Relaxed structures from a DFT study of gaseous Pd(CO)2; name: dicarbonylpalladium

They can include metastable forms and fragments. An ion may have rearranged or come apart. Learned potentials proposed many of the starting structures.

The neutral form of Pd(CO)2 (2 C, 2 O and 1 Pd atoms, singlet), relaxed in ωB97X-D3(BJ):
5
pbc="F F F"
Pd 0.129 0.174 0.14
C -1.604 0.431 0.988
O -2.629 0.549 1.449
C 1.631 -0.397 -0.957
O 2.474 -0.757 -1.619

The cation of Pd(CO)2 (2 C, 2 O and 1 Pd atoms, charge +1, doublet), relaxed in ωB97X-D3(BJ):
5
pbc="F F F"
Pd 0 0 0
C -1.713 0.452 1.025
O -2.645 0.698 1.585
C 1.713 -0.452 -1.025
O 2.645 -0.698 -1.585

The anion of Pd(CO)2 (2 C, 2 O and 1 Pd atoms, charge -1, doublet), relaxed in ωB97X-D3(BJ):
5
pbc="F F F"
Pd -0.001 0 0
C -1.631 0.301 0.937
O -2.628 0.485 1.509
C 1.631 -0.301 -0.937
O 2.628 -0.485 -1.509
